Relaxed structures from a DFT study of InAs (F-43m); in tension along [111]

They can include metastable forms, forms that only their symmetry keeps from distorting, and reference structures, such as a clean host or a free molecule. Many lattices were held, and may come from another functional.

The crystal (InAs), relaxed in r2SCAN with its tensile strain held at 1% and its other strains free:
{"group": "R3m", "cell": {"a": 4.311, "c": 10.689}, "sites": [["As", "3a", 0, 0, 0.2494], ["In", "3a", 0, 0, 0.0006]]}

The crystal (InAs), relaxed in r2SCAN with its tensile strain held at 2.5% and its other strains free:
{"group": "R3m", "cell": {"a": 4.297, "c": 10.847}, "sites": [["As", "3a", 0, 0, 0.7515], ["In", "3a", 0, 0, 0.9985]]}

The crystal (InAs), relaxed in r2SCAN with its tensile strain held at 5% and its other strains free:
{"group": "R3m", "cell": {"a": 4.277, "c": 11.112}, "sites": [["As", "3a", 0, 0, 0.7526], ["In", "3a", 0, 0, 0.9974]]}

The crystal (InAs), relaxed in r2SCAN with its tensile strain held at 7.5% and its other strains free:
{"group": "R3m", "cell": {"a": 4.26, "c": 11.377}, "sites": [["As", "3a", 0, 0, 0.7534], ["In", "3a", 0, 0, 0.9966]]}

The crystal (InAs), relaxed in r2SCAN with its tensile strain held at 10% and its other strains free:
{"group": "R3m", "cell": {"a": 4.247, "c": 11.641}, "sites": [["As", "3a", 0, 0, 0.7537], ["In", "3a", 0, 0, 0.9963]]}

The crystal (InAs), relaxed in r2SCAN with its tensile strain held at 12.5% and its other strains free:
{"group": "R3m", "cell": {"a": 4.237, "c": 11.906}, "sites": [["As", "3a", 0, 0, 0.7537], ["In", "3a", 0, 0, 0.9963]]}

The crystal (InAs), relaxed in r2SCAN with its tensile strain held at 15% and its other strains free:
{"group": "R3m", "cell": {"a": 4.233, "c": 12.17}, "sites": [["As", "3a", 0, 0, 0.7528], ["In", "3a", 0, 0, 0.9972]]}

The crystal (InAs), relaxed in r2SCAN with its tensile strain held at 17.5% and its other strains free:
{"group": "R3m", "cell": {"a": 4.233, "c": 12.435}, "sites": [["As", "3a", 0, 0, 0.7513], ["In", "3a", 0, 0, 0.9987]]}

The crystal (InAs), relaxed in r2SCAN with its tensile strain held at 20% and its other strains free:
{"group": "R3m", "cell": {"a": 4.241, "c": 12.699}, "sites": [["As", "3a", 0, 0, 0.2513], ["In", "3a", 0, 0, 0.9987]]}

The crystal (InAs), relaxed in r2SCAN with its tensile strain held at 18.75% and its other strains free:
{"group": "R3m", "cell": {"a": 4.237, "c": 12.567}, "sites": [["As", "3a", 0, 0, 0.25], ["In", "3a", 0, 0, 0]]}

The crystal (InAs), relaxed in r2SCAN with its tensile strain held at 16.39% and its other strains free:
{"group": "R3m", "cell": {"a": 4.233, "c": 12.317}, "sites": [["As", "3a", 0, 0, 0.7519], ["In", "3a", 0, 0, 0.9981]]}

The crystal (InAs), relaxed in PBEsol with its tensile strain held at 1% and its other strains free:
{"group": "R3m", "cell": {"a": 4.294, "c": 10.648}, "sites": [["As", "3a", 0, 0, 0.2493], ["In", "3a", 0, 0, 0.0007]]}

The crystal (InAs), relaxed in PBEsol with its tensile strain held at 2.5% and its other strains free:
{"group": "R3m", "cell": {"a": 4.28, "c": 10.806}, "sites": [["As", "3a", 0, 0, 0.2484], ["In", "3a", 0, 0, 0.0016]]}

The crystal (InAs), relaxed in PBEsol with its tensile strain held at 5% and its other strains free:
{"group": "R3m", "cell": {"a": 4.259, "c": 11.069}, "sites": [["As", "3a", 0, 0, 0.7528], ["In", "3a", 0, 0, 0.9972]]}

The crystal (InAs), relaxed in PBEsol with its tensile strain held at 7.5% and its other strains free:
{"group": "R3m", "cell": {"a": 4.241, "c": 11.333}, "sites": [["As", "3a", 0, 0, 0.7536], ["In", "3a", 0, 0, 0.9964]]}

The crystal (InAs), relaxed in PBEsol with its tensile strain held at 10% and its other strains free:
{"group": "R3m", "cell": {"a": 4.227, "c": 11.596}, "sites": [["As", "3a", 0, 0, 0.7541], ["In", "3a", 0, 0, 0.9959]]}

The crystal (InAs), relaxed in PBEsol with its tensile strain held at 12.5% and its other strains free:
{"group": "R3m", "cell": {"a": 4.215, "c": 11.86}, "sites": [["As", "3a", 0, 0, 0.2457], ["In", "3a", 0, 0, 0.0043]]}

The crystal (InAs), relaxed in PBEsol with its tensile strain held at 15% and its other strains free:
{"group": "R3m", "cell": {"a": 4.209, "c": 12.123}, "sites": [["As", "3a", 0, 0, 0.2463], ["In", "3a", 0, 0, 0.0037]]}

The crystal (InAs), relaxed in PBEsol with its tensile strain held at 20% and its other strains free:
{"group": "R3m", "cell": {"a": 4.213, "c": 12.651}, "sites": [["As", "3a", 0, 0, 0.2497], ["In", "3a", 0, 0, 0.0003]]}

The crystal (InAs), relaxed in PBEsol with its tensile strain held at 18.75% and its other strains free:
{"group": "R3m", "cell": {"a": 4.21, "c": 12.519}, "sites": [["As", "3a", 0, 0, 0.7515], ["In", "3a", 0, 0, 0.9985]]}

The crystal (InAs), relaxed in PBEsol with its tensile strain held at 17.5% and its other strains free:
{"group": "R3m", "cell": {"a": 4.208, "c": 12.387}, "sites": [["As", "3a", 0, 0, 0.7524], ["In", "3a", 0, 0, 0.9976]]}

The crystal (InAs), relaxed in RPBE with its tensile strain held at 1% and its other strains free:
{"group": "R3m", "cell": {"a": 4.414, "c": 10.942}, "sites": [["As", "3a", 0, 0, 0.7505], ["In", "3a", 0, 0, 0.9995]]}

The crystal (InAs), relaxed in RPBE with its tensile strain held at 2.5% and its other strains free:
{"group": "R3m", "cell": {"a": 4.402, "c": 11.105}, "sites": [["As", "3a", 0, 0, 0.7513], ["In", "3a", 0, 0, 0.9987]]}

The crystal (InAs), relaxed in RPBE with its tensile strain held at 5% and its other strains free:
{"group": "R3m", "cell": {"a": 4.385, "c": 11.376}, "sites": [["As", "3a", 0, 0, 0.2478], ["In", "3a", 0, 0, 0.0022]]}

The crystal (InAs), relaxed in RPBE with its tensile strain held at 7.5% and its other strains free:
{"group": "R3m", "cell": {"a": 4.37, "c": 11.647}, "sites": [["As", "3a", 0, 0, 0.2473], ["In", "3a", 0, 0, 0.0027]]}

The crystal (InAs), relaxed in RPBE with its tensile strain held at 10% and its other strains free:
{"group": "R3m", "cell": {"a": 4.359, "c": 11.917}, "sites": [["As", "3a", 0, 0, 0.2472], ["In", "3a", 0, 0, 0.0028]]}

The crystal (InAs), relaxed in RPBE with its tensile strain held at 12.5% and its other strains free:
{"group": "R3m", "cell": {"a": 4.353, "c": 12.188}, "sites": [["As", "3a", 0, 0, 0.7522], ["In", "3a", 0, 0, 0.9978]]}

The crystal (InAs), relaxed in RPBE with its tensile strain held at 17.5% and its other strains free:
{"group": "R3m", "cell": {"a": 4.354, "c": 12.73}, "sites": [["As", "3a", 0, 0, 0.2512], ["In", "3a", 0, 0, 0.9988]]}

The crystal (InAs), relaxed in RPBE with its tensile strain held at 16.25% and its other strains free:
{"group": "R3m", "cell": {"a": 4.352, "c": 12.595}, "sites": [["As", "3a", 0, 0, 0.2501], ["In", "3a", 0, 0, 0.9999]]}

The crystal (InAs), relaxed in RPBE with its tensile strain held at 15% and its other strains free:
{"group": "R3m", "cell": {"a": 4.352, "c": 12.459}, "sites": [["As", "3a", 0, 0, 0.7508], ["In", "3a", 0, 0, 0.9992]]}
